Relaxed point defects in MgAlGaTe2Se2 (C2)

Each is one defect in a periodic cell, named by the atoms that it adds and removes. Nearby atoms may have rearranged, and its site needn't be the most stable one. Unless it was free, the lattice is the bulk crystal's, which may come from another functional.

Ga in place of one Te atom (Al7Ga8Mg7Se14Te13, charge +3), relaxed in r2SCAN+rVV10:
49
Lattice="0 -11.1482 0 8.7501 -5.5741 4.1502 -3.9725 0 12.4977" pbc="T T T"
Mg 0.003 -0.03 0.068
Se -0.478 -6.482 2.042
Ga 2.127 -2.632 2.129
Se 4.359 -6.784 2.23
Se 0.008 -1.395 2.31
Te 6.563 -15.006 3.979
Mg 4.344 -11.144 3.99
Mg 1.147 -6.526 4.018
Te 2.147 -9.368 4.075
Al 0.044 -11.01 4.162
Te 6.595 -9.514 4.206
Al 4.492 -5.428 4.226
Te 2.275 -4.022 4.346
Se 4.545 -6.932 6.145
Ga 6.485 -13.825 6.239
Se 4.387 -12.504 6.237
Se 0.25 -1.248 6.153
Ga 2.418 -8.131 6.409
Se 0.29 -6.964 6.417
Ga -1.853 -2.146 6.722
Ga 6.501 -10.25 6.901
Al 4.389 -11.191 8.243
Te -1.983 -9.454 8.207
Te 2.339 -3.885 8.187
Al 0.311 -5.507 8.331
Mg 4.572 -5.533 8.333
Mg 0.322 -10.994 8.413
Te 6.764 -14.96 8.537
Te -1.83 -3.978 8.454
Te 2.615 -9.376 8.643
Se 4.603 -12.486 10.217
Se 0.267 -6.896 10.297
Ga 2.445 -13.69 10.407
Ga -1.835 -8.126 10.432
Se 0.344 -12.45 10.531
Se 4.709 -6.888 10.573
Te -1.936 -3.847 12.331
Mg 4.612 -11.135 12.442
Te 2.361 -9.501 12.438
Al 0.254 -11.076 12.515
Mg 0.335 -5.474 12.458
Al 4.656 -5.419 12.534
Te -1.786 -9.438 12.696
Te 2.593 -3.839 12.652
Se 0.259 -12.566 14.409
Ga 2.476 -7.942 14.493
Se 4.639 -6.887 14.451
Se 4.784 -12.502 14.66
Al 4.785 -11.015 16.498

Ga in place of one Te atom (Al7Ga8Mg7Se14Te13, charge +5), loosely relaxed in r2SCAN+rVV10:
49
Lattice="0 -11.1482 0 8.7501 -5.5741 4.1502 -3.9725 0 12.4977" pbc="T T T"
Se -0.267 -6.688 1.974
Ga 2.283 -2.846 2.097
Se 4.352 -6.889 2.25
Se 0.057 -1.29 2.266
Te 6.589 -15.019 3.967
Te 6.624 -9.623 4.042
Te 2.153 -9.402 4.019
Mg 4.251 -11.215 4.138
Mg 0.942 -6.399 4.111
Al 4.518 -5.387 4.1
Al -0.01 -10.955 4.313
Te 2.299 -4.013 4.412
Ga 6.689 -7.861 5.871
Ga 6.634 -13.804 6.231
Se 4.552 -6.82 6.227
Se 0.243 -1.284 6.195
Se 4.482 -12.609 6.259
Ga 2.374 -8.394 6.408
Se 0.38 -7.066 6.496
Ga -1.869 -2.179 6.787
Te -2.01 -9.459 8.235
Te 2.259 -3.916 8.218
Al 4.051 -11.618 8.307
Al 0.293 -5.592 8.402
Te -1.854 -4.079 8.44
Mg 0.279 -10.995 8.485
Mg 4.57 -5.383 8.545
Te 6.777 -14.88 8.583
Te 2.713 -9.481 8.692
Se 4.507 -12.692 10.312
Se 0.284 -6.996 10.333
Ga 2.308 -13.805 10.497
Ga -1.857 -8.15 10.468
Se 0.256 -12.499 10.563
Se 4.689 -6.93 10.599
Te -1.923 -3.855 12.261
Mg -3.887 -11.075 12.353
Te 2.356 -9.568 12.389
Al -3.836 -5.573 12.439
Mg 4.584 -11.212 12.456
Al 0.236 -11.112 12.526
Mg 0.314 -5.57 12.472
Al 4.634 -5.435 12.539
Te 2.528 -3.914 12.74
Te -1.745 -9.426 12.756
Ga 2.505 -7.967 14.394
Se 4.683 -6.963 14.404
Se 0.241 -12.55 14.477
Se 4.762 -12.531 14.684

Ga in place of one Te atom (Al7Ga8Mg7Se14Te13, charge -1), relaxed in r2SCAN+rVV10:
49
Lattice="0 -11.1482 0 8.7501 -5.5741 4.1502 -3.9725 0 12.4977" pbc="T T T"
Mg 0.041 -11.174 0.052
Se 0.039 -6.995 1.859
Ga 2.24 -2.593 2.104
Se 4.464 -6.918 2.246
Se 0.131 -1.359 2.279
Te 6.56 -15.101 4.034
Te 2.227 -9.423 4.032
Mg 0.231 -5.579 4.037
Mg 4.418 -11.134 4.167
Al 0.149 -11.016 4.192
Al 4.49 -5.531 4.217
Te 2.438 -3.931 4.332
Te 6.682 -9.493 4.408
Se 0.135 -1.235 6.127
Ga 6.619 -13.685 6.224
Se 4.475 -6.923 6.197
Se 4.492 -12.517 6.327
Ga 2.342 -8.146 6.311
Se 0.282 -6.891 6.328
Te -2.065 -9.441 8.189
Te -1.874 -3.889 8.206
Te 2.255 -3.871 8.186
Mg 0.169 -11.098 8.326
Al 4.565 -10.999 8.267
Al 0.176 -5.466 8.263
Ga 6.764 -9.872 8.431
Mg 4.506 -5.496 8.378
Te 6.796 -15.021 8.45
Te 2.414 -9.494 8.515
Ga 6.73 -8.039 10
Se 4.453 -12.484 10.224
Se 0.202 -6.865 10.244
Ga 2.387 -13.709 10.425
Ga -1.889 -8.106 10.398
Se 0.286 -12.459 10.547
Se 4.6 -6.814 10.568
Mg 4.686 -11.127 12.393
Te 2.429 -9.467 12.396
Te -1.896 -3.92 12.353
Al 0.34 -11.051 12.485
Mg 0.346 -5.587 12.497
Al 4.597 -5.453 12.51
Te -1.724 -9.461 12.635
Te 2.518 -3.868 12.691
Se 0.336 -12.451 14.443
Se 4.672 -6.898 14.456
Se 4.766 -12.432 14.649
Ga 2.587 -8.153 14.643
Al 4.77 -11.086 16.636

Ga in place of one Te atom (Al7Ga8Mg7Se14Te13, charge +2, atomic moments summing to 0.4 μB), loosely relaxed in r2SCAN+rVV10:
49
Lattice="0 -11.1482 0 8.7501 -5.5741 4.1502 -3.9725 0 12.4977" pbc="T T T"
Mg -0.007 -0.035 0.02
Se -0.522 -6.448 2.082
Ga 2.149 -2.634 2.116
Se 4.362 -6.804 2.233
Se 0.054 -1.349 2.28
Mg 1.191 -6.616 3.948
Te 6.55 -15.029 3.974
Mg 4.414 -11.182 4.082
Al 0.052 -10.989 4.148
Te 2.187 -9.4 4.078
Al 4.475 -5.432 4.218
Te 6.596 -9.461 4.298
Te 2.23 -4.061 4.316
Se 0.229 -1.237 6.137
Ga 6.453 -13.762 6.203
Se 4.306 -12.614 6.234
Se 4.529 -6.903 6.158
Ga 2.429 -8.153 6.42
Se 0.306 -6.98 6.384
Ga -1.871 -2.187 6.629
Ga 6.901 -9.854 7.353
Al 4.595 -11.173 8.155
Te -2.008 -9.458 8.209
Te 2.288 -3.893 8.181
Al 0.286 -5.538 8.309
Mg 4.554 -5.493 8.329
Mg 0.324 -10.986 8.41
Te -1.859 -4.005 8.385
Te 6.766 -14.952 8.493
Te 2.659 -9.456 8.599
Se 4.555 -12.486 10.203
Se 0.228 -6.917 10.28
Ga 2.423 -13.668 10.387
Ga -1.887 -8.126 10.437
Se 0.305 -12.448 10.533
Se 4.693 -6.889 10.544
Te -1.938 -3.865 12.324
Mg 4.565 -11.16 12.418
Te 2.34 -9.487 12.417
Al 0.245 -11.068 12.516
Mg 0.323 -5.511 12.456
Al 4.635 -5.439 12.522
Te 2.568 -3.858 12.622
Te -1.809 -9.437 12.696
Se 0.266 -12.537 14.429
Se 4.619 -6.916 14.427
Ga 2.468 -8.038 14.563
Se 4.752 -12.468 14.681
Al 4.742 -10.996 16.553

Ga in place of one Te atom (Al7Ga8Mg7Se14Te13, charge +4, atomic moments summing to 0.6 μB), relaxed in r2SCAN+rVV10:
49
Lattice="0 -11.1482 0 8.7501 -5.5741 4.1502 -3.9725 0 12.4977" pbc="T T T"
Se -0.225 -6.741 1.93
Ga 2.211 -2.741 2.112
Se 4.379 -6.884 2.25
Se 0.084 -1.286 2.255
Te 6.56 -15.006 3.962
Mg 4.305 -11.18 4.085
Te 6.632 -9.601 4.094
Te 2.174 -9.38 4.052
Mg 0.931 -6.376 4.092
Al 4.523 -5.425 4.14
Al 0.045 -10.971 4.247
Te 2.309 -4.015 4.388
Ga 6.63 -13.796 6.228
Se 4.498 -12.558 6.246
Se 4.539 -6.843 6.21
Se 0.233 -1.288 6.16
Ga 2.421 -8.276 6.405
Ga 6.675 -8.341 6.461
Se 0.346 -7.046 6.479
Ga -1.884 -2.182 6.719
Te -2.005 -9.465 8.208
Te 2.266 -3.891 8.208
Al 4.049 -11.57 8.291
Mg 0.27 -11.023 8.447
Al 0.285 -5.559 8.37
Te -1.859 -4.04 8.421
Te 6.786 -14.931 8.547
Mg 4.556 -5.419 8.45
Te 2.662 -9.468 8.673
Se 4.513 -12.662 10.291
Se 0.268 -6.963 10.308
Ga -1.856 -8.156 10.447
Ga 2.321 -13.799 10.493
Se 0.277 -12.483 10.561
Se 4.679 -6.912 10.568
Te -1.921 -3.867 12.302
Mg 4.584 -11.184 12.436
Mg -3.946 -11.099 12.414
Te 2.361 -9.536 12.406
Al -3.887 -5.545 12.41
Al 0.241 -11.094 12.526
Mg 0.302 -5.573 12.483
Al 4.639 -5.44 12.529
Te -1.764 -9.437 12.729
Te 2.532 -3.923 12.728
Se 0.256 -12.555 14.45
Se 4.689 -6.937 14.413
Ga 2.529 -7.984 14.465
Se 4.78 -12.517 14.649

Ga in place of one Al atom (Al6Ga8Mg7Se14Te14, charge -2), relaxed in r2SCAN+rVV10:
49
Lattice="0 -11.1482 0 8.7501 -5.5741 4.1502 -3.9725 0 12.4977" pbc="T T T"
Se 0.594 -6.902 1.9
Ga 2.259 -2.549 2.101
Se 4.433 -7.009 2.193
Se 0.139 -1.352 2.232
Te 6.508 -15.124 4.013
Te 2.15 -9.463 4.038
Mg 0.167 -5.604 4.042
Al 0.02 -11.017 4.147
Al 4.483 -5.526 4.119
Mg 8.676 -5.602 4.16
Te 6.711 -9.581 4.337
Te 2.399 -3.927 4.302
Mg 4.368 -11.176 4.359
Ga 6.609 -13.061 6.046
Se 4.41 -6.94 6.081
Se 0.095 -1.37 6.061
Ga 2.286 -8.133 6.261
Se 0.196 -6.866 6.35
Se 3.716 -12.33 6.517
Mg 0.356 -11.135 8.248
Te 6.562 -9.601 8.159
Te -1.972 -9.516 8.179
Te 2.302 -4.003 8.214
Te 6.781 -14.974 8.269
Al 4.304 -11.005 8.318
Al 0.199 -5.529 8.341
Mg 4.651 -5.532 8.251
Te -1.864 -3.925 8.447
Te 2.374 -9.236 8.624
Se 4.528 -12.46 10.252
Ga 6.744 -8.169 10.34
Se 0.163 -6.871 10.339
Ga 2.488 -13.766 10.404
Ga -1.889 -8.191 10.424
Se 0.416 -12.475 10.5
Se 4.662 -6.893 10.497
Te -1.806 -3.743 12.287
Te 2.455 -9.538 12.382
Mg 4.681 -11.209 12.501
Al 0.375 -11.124 12.501
Al 4.685 -5.525 12.476
Te -1.724 -9.599 12.61
Ga -3.787 -5.457 12.572
Mg 0.318 -5.54 12.564
Te 2.618 -3.92 12.656
Se 4.694 -6.949 14.417
Se 0.376 -12.436 14.518
Ga 2.59 -8.19 14.615
Se 4.804 -12.492 14.736

Al in place of one Se atom (Al8Ga7Mg7Se13Te14, charge +1), relaxed in r2SCAN+rVV10:
49
Lattice="0 -11.1482 0 8.7501 -5.5741 4.1502 -3.9725 0 12.4977" pbc="T T T"
Al 0.701 -7.682 1.663
Ga 2.227 -2.496 2.081
Se 4.4 -7.006 2.18
Se 0.106 -1.314 2.24
Te 2.004 -9.304 3.889
Te 6.455 -15.149 3.95
Mg 8.56 -5.74 4.099
Al 4.411 -5.57 4.115
Al -0.019 -11.057 4.186
Mg 4.533 -11.017 4.202
Te 6.875 -9.535 4.33
Te 2.399 -3.899 4.279
Mg 0.076 -5.253 4.6
Se 4.382 -6.945 6.083
Se 0.134 -1.351 6.099
Ga 6.996 -13.893 6.229
Ga 2.259 -8.08 6.219
Se 4.818 -12.506 6.295
Se 0.143 -6.91 6.493
Te 6.588 -9.439 8.113
Al 4.577 -11.142 8.239
Te -2.024 -9.498 8.153
Te 2.256 -3.851 8.193
Mg 0.202 -11.154 8.315
Te 2.477 -9.561 8.343
Mg 4.44 -5.589 8.3
Al 0.193 -5.444 8.418
Te 6.655 -15.122 8.514
Te -1.885 -3.864 8.458
Se 4.54 -12.458 10.254
Ga -1.929 -8.072 10.303
Se 0.206 -6.903 10.326
Ga 2.43 -13.663 10.427
Ga 6.741 -8.103 10.365
Se 4.607 -6.934 10.512
Se 0.331 -12.386 10.584
Te 2.362 -9.437 12.297
Te -1.751 -3.677 12.273
Al 4.622 -5.49 12.442
Mg 4.618 -11.091 12.45
Te -1.956 -9.531 12.519
Mg 0.356 -5.511 12.53
Al 0.336 -11.017 12.568
Al -3.587 -5.509 12.566
Te 2.598 -3.852 12.657
Se 4.66 -6.949 14.351
Se 0.341 -12.371 14.522
Ga 2.599 -8.216 14.572
Se 4.778 -12.405 14.705

Al in place of one Se atom (Al8Ga7Mg7Se13Te14, charge +3), loosely relaxed in r2SCAN+rVV10:
49
Lattice="0 -11.1482 0 8.7501 -5.5741 4.1502 -3.9725 0 12.4977" pbc="T T T"
Al 1.918 -7.568 1.764
Ga 2.19 -2.492 2.011
Se 4.37 -6.953 2.118
Se 0.042 -1.322 2.174
Te 6.386 -14.998 3.919
Te 2.082 -9.347 3.956
Al -0.023 -11.044 4.075
Mg 4.485 -11.037 4.101
Mg 8.569 -5.585 4.149
Al 4.322 -5.516 4.099
Te 2.325 -3.867 4.238
Te 6.888 -9.689 4.411
Mg 0.007 -5.2 4.688
Se 0.098 -1.293 6.019
Se 4.428 -6.895 6.053
Ga 5.886 -14.075 6.245
Se 4.258 -12.355 6.342
Ga 2.297 -8.03 6.27
Se 0.148 -6.927 6.486
Te -2.001 -9.545 8.138
Te 6.536 -9.427 8.085
Te 2.277 -3.881 8.183
Mg 0.241 -11.172 8.289
Al 4.477 -11.03 8.367
Te 2.418 -9.432 8.445
Mg 4.455 -5.596 8.351
Al 0.204 -5.457 8.411
Te 6.695 -14.945 8.487
Te -1.862 -3.853 8.452
Se 4.567 -12.466 10.266
Ga -1.851 -8.096 10.265
Se 0.258 -6.912 10.313
Ga 2.462 -13.682 10.408
Ga 6.733 -8.102 10.357
Se 0.351 -12.466 10.533
Se 4.609 -6.936 10.534
Te 2.43 -9.477 12.301
Te -1.817 -3.757 12.254
Mg 0.419 -5.417 12.412
Al 0.42 -11.108 12.497
Mg 4.688 -11.145 12.498
Te -1.786 -9.582 12.474
Al 4.634 -5.509 12.469
Al -3.544 -5.683 12.634
Te 2.651 -3.828 12.667
Se 0.332 -12.434 14.468
Se 4.606 -6.897 14.454
Ga 2.73 -8.415 14.616
Se 4.83 -12.502 14.75

Al in place of one Se atom (Al8Ga7Mg7Se13Te14, charge +5), relaxed in r2SCAN+rVV10:
49
Lattice="0 -11.1482 0 8.7501 -5.5741 4.1502 -3.9725 0 12.4977" pbc="T T T"
Ga 2.15 -2.47 2.041
Al 2.809 -8.551 2.127
Se 4.432 -6.83 2.146
Se -0.001 -1.358 2.168
Te 6.387 -14.953 3.958
Mg 4.633 -11.306 4.141
Al -0.097 -11.175 4.117
Mg 8.478 -5.617 4.168
Al 4.3 -5.421 4.225
Te 2.195 -9.663 4.329
Te 2.38 -3.724 4.296
Te 6.68 -9.414 4.358
Mg 0.016 -4.848 4.989
Se 4.46 -6.87 6.102
Se 0.015 -1.384 6.071
Ga 5.992 -14.108 6.352
Se 4.346 -12.426 6.412
Ga 2.32 -7.919 6.437
Se 0.14 -6.904 6.437
Te 6.488 -9.388 8.105
Te -2.049 -9.498 8.179
Te 2.256 -3.9 8.174
Mg 0.199 -11.151 8.272
Al 4.484 -11.04 8.394
Al 0.179 -5.465 8.383
Mg 4.478 -5.545 8.398
Te -1.905 -3.879 8.449
Te 2.4 -9.458 8.497
Te 6.768 -14.963 8.596
Se 4.545 -12.541 10.241
Ga -1.921 -7.935 10.209
Se 0.236 -6.936 10.271
Ga 2.416 -13.704 10.395
Ga 6.587 -8.081 10.386
Se 0.304 -12.487 10.479
Se 4.506 -6.886 10.573
Te 2.385 -9.417 12.233
Mg 4.63 -11.122 12.349
Mg 0.405 -5.454 12.32
Te -1.77 -3.757 12.281
Al 0.438 -11.13 12.407
Te -1.842 -9.591 12.382
Al 4.575 -5.442 12.481
Te 2.563 -3.807 12.694
Se 0.293 -12.422 14.389
Se 4.606 -6.87 14.437
Ga 2.659 -8.26 14.501
Se 4.657 -12.459 14.651
Al 4.841 -10.606 16.056

Al in place of one Se atom (Al8Ga7Mg7Se13Te14, charge -1), relaxed in r2SCAN+rVV10:
49
Lattice="0 -11.1482 0 8.7501 -5.5741 4.1502 -3.9725 0 12.4977" pbc="T T T"
Al 0.21 -6.76 2.128
Ga 2.212 -2.571 2.069
Se 4.312 -6.925 2.204
Se 0.103 -1.35 2.21
Te 6.481 -15.132 3.994
Te 2.088 -9.479 4.018
Mg 8.667 -5.626 4.133
Al 4.393 -5.488 4.146
Al 0.013 -11.097 4.164
Mg 4.423 -11.107 4.178
Te 6.746 -9.558 4.254
Mg 0.307 -5.481 4.442
Te 2.469 -3.723 4.398
Se 4.373 -6.956 6.067
Se 0.136 -1.356 6.11
Ga 6.861 -13.662 6.199
Se 4.608 -12.49 6.347
Ga 2.268 -8.148 6.25
Se 0.172 -6.929 6.534
Te -2.003 -9.536 8.161
Te 6.702 -9.513 8.19
Te 2.296 -3.925 8.221
Mg 0.263 -11.137 8.293
Al 4.6 -11.091 8.26
Mg 4.498 -5.663 8.304
Te 6.676 -15.172 8.42
Al 0.213 -5.489 8.437
Te 2.514 -9.505 8.452
Te -1.856 -3.875 8.48
Se 4.571 -12.476 10.234
Ga -1.911 -8.142 10.345
Ga 2.459 -13.681 10.416
Ga 6.767 -8.127 10.385
Se 0.202 -6.906 10.363
Se 0.366 -12.417 10.525
Se 4.623 -6.956 10.55
Te -1.84 -3.727 12.247
Te 2.35 -9.444 12.337
Mg 4.64 -11.06 12.376
Al -3.79 -5.57 12.381
Al 0.283 -11.023 12.499
Mg 0.285 -5.489 12.537
Al 4.629 -5.507 12.47
Te -1.855 -9.468 12.599
Te 2.584 -3.884 12.638
Se 0.32 -12.417 14.436
Se 4.601 -6.927 14.403
Se 4.784 -12.457 14.513
Ga 2.486 -8.143 14.591

Al in place of one Se atom (Al8Ga7Mg7Se13Te14, charge +2, atomic moments summing to 0.5 μB), relaxed in r2SCAN+rVV10:
49
Lattice="0 -11.1482 0 8.7501 -5.5741 4.1502 -3.9725 0 12.4977" pbc="T T T"
Al 0.264 -5.773 0.253
Al 1.936 -7.576 1.844
Ga 2.141 -2.54 2.047
Se 4.381 -6.892 2.172
Se 0.044 -1.293 2.19
Te 6.41 -15.007 3.923
Te 2.119 -9.362 3.997
Al -0.034 -11.013 4.108
Mg 8.535 -5.594 4.128
Mg 4.446 -11.103 4.154
Al 4.357 -5.446 4.189
Mg -0.025 -5.551 4.349
Te 2.221 -3.96 4.253
Te 6.8 -9.664 4.402
Se 0.099 -1.292 6.03
Ga 6.64 -13.527 6.12
Se 4.445 -6.882 6.103
Se 4.41 -12.462 6.34
Ga 2.318 -8.022 6.309
Se 0.172 -6.922 6.466
Te 6.564 -9.499 8.115
Te -2.028 -9.521 8.156
Te 2.26 -3.834 8.156
Mg 0.205 -11.175 8.3
Al 4.471 -11.075 8.304
Mg 4.533 -5.442 8.295
Te 6.77 -14.889 8.405
Te 2.415 -9.474 8.449
Al 0.201 -5.427 8.367
Te -1.885 -3.858 8.457
Se 4.524 -12.448 10.274
Ga -1.875 -8.082 10.294
Ga 6.748 -8.124 10.349
Se 0.235 -6.887 10.286
Ga 2.434 -13.684 10.401
Se 4.643 -6.887 10.459
Se 0.298 -12.484 10.557
Te 2.386 -9.49 12.32
Te -1.926 -3.856 12.317
Al 4.618 -5.52 12.444
Mg 0.372 -5.429 12.417
Al 0.375 -11.129 12.525
Mg 4.656 -11.146 12.518
Te -1.811 -9.567 12.505
Te 2.617 -3.85 12.642
Se 4.597 -6.925 14.424
Se 0.283 -12.475 14.486
Ga 2.662 -8.376 14.619
Se 4.789 -12.511 14.784

Al in place of one Se atom (Al8Ga7Mg7Se13Te14, charge +4, atomic moments summing to 0.4 μB), loosely relaxed in r2SCAN+rVV10:
49
Lattice="0 -11.1482 0 8.7501 -5.5741 4.1502 -3.9725 0 12.4977" pbc="T T T"
Al 3.454 -9.012 2.083
Ga 2.112 -2.481 2.059
Se 4.457 -6.769 2.158
Se -0.028 -1.347 2.181
Te 6.395 -14.937 3.982
Mg 4.523 -11.234 4.14
Al -0.072 -11.144 4.128
Mg 8.513 -5.581 4.18
Al 4.305 -5.414 4.212
Te 2.134 -9.613 4.28
Te 6.673 -9.42 4.332
Te 2.355 -3.735 4.315
Mg 0.018 -4.965 4.881
Se 4.437 -6.868 6.095
Se 0.004 -1.359 6.085
Ga 6.018 -14.081 6.356
Se 4.364 -12.404 6.41
Ga 2.309 -7.975 6.388
Se 0.138 -6.91 6.45
Te 6.487 -9.401 8.122
Te -2.046 -9.471 8.162
Te 2.249 -3.899 8.184
Mg 0.199 -11.127 8.283
Al 4.459 -11.028 8.392
Mg 4.454 -5.566 8.392
Al 0.163 -5.454 8.379
Te 2.397 -9.427 8.521
Te -1.927 -3.88 8.456
Te 6.738 -14.983 8.592
Se 4.541 -12.517 10.246
Ga -1.925 -7.973 10.245
Se 0.212 -6.911 10.274
Ga 2.42 -13.695 10.393
Ga 6.601 -8.08 10.395
Se 0.318 -12.486 10.472
Se 4.508 -6.89 10.582
Te 2.333 -9.402 12.288
Te -1.803 -3.768 12.304
Al 0.335 -11.092 12.392
Mg 4.584 -11.094 12.352
Te -1.88 -9.564 12.399
Mg 0.377 -5.468 12.353
Al 4.595 -5.431 12.484
Te 2.556 -3.818 12.673
Se 0.239 -12.415 14.385
Se 4.659 -6.839 14.45
Ga 2.636 -8.132 14.525
Se 4.647 -12.463 14.62
Al 4.821 -10.617 16.031

Al in place of one Te atom (Al8Ga7Mg7Se14Te13, charge +1), relaxed in r2SCAN+rVV10:
49
Lattice="0 -11.1482 0 8.7501 -5.5741 4.1502 -3.9725 0 12.4977" pbc="T T T"
Mg 0.083 -11.187 0.05
Se -0.167 -6.937 1.832
Ga 2.247 -2.656 2.156
Se 4.473 -6.922 2.275
Se 0.148 -1.365 2.3
Te 6.543 -15.158 4.02
Mg 0.892 -6.467 4.045
Te 2.204 -9.297 4.115
Mg 4.42 -11.089 4.151
Al 0.131 -10.968 4.159
Al 4.528 -5.598 4.264
Te 2.334 -4.132 4.367
Te 6.681 -9.454 4.494
Se 0.196 -1.233 6.053
Ga 6.498 -13.754 6.189
Se 4.365 -12.597 6.232
Se 4.46 -7.005 6.411
Ga 2.237 -8.245 6.528
Se 0.219 -6.945 6.462
Al 5.977 -8.903 7.542
Te -1.853 -3.816 7.996
Al 4.527 -11.048 8.084
Te -2.02 -9.463 8.234
Te 2.252 -3.802 8.189
Al 0.177 -5.397 8.32
Mg 0.115 -11.236 8.37
Te 6.788 -14.976 8.46
Mg 4.471 -5.392 8.522
Te 2.393 -9.601 8.66
Ga 6.805 -7.963 9.811
Se 4.602 -12.415 10.136
Se 0.205 -6.817 10.273
Ga 2.498 -13.641 10.421
Ga -1.879 -8.085 10.441
Se 0.343 -12.494 10.622
Se 4.648 -6.854 10.569
Mg 4.734 -11.082 12.357
Te -1.868 -3.906 12.376
Te 2.422 -9.507 12.504
Al -3.95 -5.465 12.468
Mg 0.413 -5.534 12.516
Al 4.66 -5.485 12.529
Al 0.314 -11.071 12.555
Te -1.729 -9.44 12.694
Te 2.624 -3.841 12.668
Se 0.326 -12.489 14.519
Se 4.723 -6.931 14.48
Se 4.778 -12.385 14.635
Ga 2.617 -8.1 14.675

Al in place of one Te atom (Al8Ga7Mg7Se14Te13, charge +3), relaxed in r2SCAN+rVV10:
49
Lattice="0 -11.1482 0 8.7501 -5.5741 4.1502 -3.9725 0 12.4977" pbc="T T T"
Se -0.027 -6.919 1.884
Se 4.26 -12.483 2.022
Ga 2.257 -2.703 2.141
Se 0.097 -1.219 2.256
Se 4.437 -6.901 2.354
Te 6.561 -15.002 3.994
Te 2.267 -9.317 4.091
Mg 0.89 -6.302 4.116
Mg 4.412 -11.088 4.16
Al 4.537 -5.432 4.228
Al 0.147 -10.899 4.26
Te 2.327 -3.982 4.429
Te 6.698 -9.442 4.531
Se 0.138 -1.291 6.036
Ga 6.693 -13.783 6.261
Se 4.594 -12.512 6.288
Se 4.576 -6.806 6.342
Ga 2.447 -8.306 6.487
Se 0.398 -7.05 6.483
Al 6.723 -8.046 6.992
Te -1.912 -3.951 7.789
Te -2.048 -9.516 8.235
Te 2.165 -3.765 8.243
Al 0.148 -5.455 8.268
Al 3.926 -11.688 8.352
Mg 0.093 -11.262 8.373
Mg 4.459 -5.272 8.519
Te 6.822 -14.917 8.557
Te 2.483 -9.619 8.704
Ga 6.758 -8.053 9.685
Se 0.161 -6.85 10.229
Se 4.464 -12.71 10.369
Ga -1.926 -8.103 10.42
Se 4.64 -6.928 10.421
Ga 2.279 -13.829 10.602
Se 0.255 -12.491 10.652
Mg -3.923 -11.084 12.372
Mg 4.622 -11.087 12.419
Al 4.669 -5.604 12.448
Te -1.87 -3.898 12.353
Te 2.359 -9.471 12.535
Mg 0.317 -5.672 12.526
Al -3.911 -5.482 12.497
Al 0.264 -11.053 12.566
Te -1.749 -9.405 12.699
Te 2.559 -4.061 12.757
Se 4.749 -7.006 14.434
Se 4.733 -12.39 14.663
Ga 2.59 -8.042 14.684

Al in place of one Te atom (Al8Ga7Mg7Se14Te13, charge +5), loosely relaxed in r2SCAN+rVV10:
49
Lattice="0 -11.1482 0 8.7501 -5.5741 4.1502 -3.9725 0 12.4977" pbc="T T T"
Se -0.054 -6.901 1.901
Ga 2.365 -2.841 2.071
Se 4.352 -6.902 2.268
Se 0.039 -1.305 2.27
Te 6.598 -15.059 3.997
Te 2.137 -9.435 4.014
Mg 4.245 -11.217 4.139
Te 6.625 -9.615 4.129
Mg 0.826 -6.205 4.119
Al 4.507 -5.396 4.113
Al -0.022 -10.968 4.305
Te 2.343 -3.926 4.422
Al 6.67 -7.744 5.838
Se 4.523 -6.831 6.23
Se 0.209 -1.316 6.177
Ga 6.685 -13.809 6.256
Se 4.585 -12.536 6.291
Ga 2.295 -8.406 6.378
Se 0.337 -7.021 6.468
Ga -1.907 -2.186 6.778
Te -2.033 -9.491 8.241
Te 2.268 -3.9 8.219
Al 4.036 -11.593 8.331
Al 0.285 -5.564 8.392
Mg 0.243 -11.049 8.472
Mg 4.564 -5.389 8.53
Te -1.858 -4.056 8.453
Te 6.772 -14.888 8.604
Te 2.638 -9.483 8.673
Se 4.508 -12.668 10.332
Se 0.264 -6.995 10.302
Ga 2.326 -13.814 10.512
Ga -1.879 -8.15 10.455
Se 0.27 -12.522 10.57
Se 4.655 -6.943 10.585
Te -1.909 -3.868 12.258
Mg -3.853 -11.088 12.361
Te 2.365 -9.532 12.362
Mg 4.576 -11.186 12.474
Al 0.275 -11.107 12.505
Al -3.846 -5.568 12.458
Mg 0.319 -5.609 12.465
Al 4.614 -5.468 12.543
Te -1.712 -9.439 12.732
Te 2.522 -3.938 12.747
Ga 2.502 -8.009 14.424
Se 4.672 -6.981 14.42
Se 0.303 -12.536 14.465
Se 4.744 -12.518 14.688

Al in place of one Te atom (Al8Ga7Mg7Se14Te13, charge -1), relaxed in r2SCAN+rVV10:
49
Lattice="0 -11.1482 0 8.7501 -5.5741 4.1502 -3.9725 0 12.4977" pbc="T T T"
Mg 0.045 -11.178 0.066
Se 0.057 -7.052 1.85
Ga 2.232 -2.6 2.124
Se 4.459 -6.922 2.246
Se 0.123 -1.361 2.295
Te 6.561 -15.113 4.04
Te 2.228 -9.433 4.041
Mg 0.237 -5.585 3.995
Mg 4.41 -11.155 4.178
Al 8.745 -11.111 4.156
Al 0.149 -11.022 4.212
Al 4.496 -5.544 4.221
Te 2.444 -3.949 4.341
Te 6.68 -9.516 4.426
Se 0.151 -1.236 6.148
Ga 6.614 -13.697 6.228
Se 4.467 -6.936 6.206
Se 4.47 -12.559 6.319
Ga 2.315 -8.136 6.308
Se 0.259 -6.866 6.31
Al 4.55 -10.979 8.215
Al 6.756 -9.708 8.221
Te -2.078 -9.439 8.202
Te -1.868 -3.865 8.204
Te 2.269 -3.882 8.187
Mg 0.16 -11.096 8.34
Al 0.173 -5.456 8.259
Mg 4.507 -5.518 8.394
Te 6.79 -15.034 8.455
Te 2.392 -9.479 8.514
Ga 6.73 -8.021 10.014
Se 4.488 -12.448 10.202
Se 0.199 -6.85 10.245
Ga 2.426 -13.689 10.404
Ga -1.887 -8.099 10.406
Se 0.306 -12.471 10.549
Se 4.587 -6.82 10.591
Mg 4.705 -11.121 12.393
Te 2.43 -9.485 12.427
Te -1.906 -3.93 12.378
Al 0.34 -11.068 12.489
Mg 0.359 -5.571 12.5
Al 4.593 -5.458 12.53
Te -1.718 -9.469 12.632
Te 2.536 -3.844 12.677
Se 0.329 -12.461 14.452
Se 4.673 -6.906 14.476
Se 4.764 -12.431 14.648
Ga 2.585 -8.154 14.662
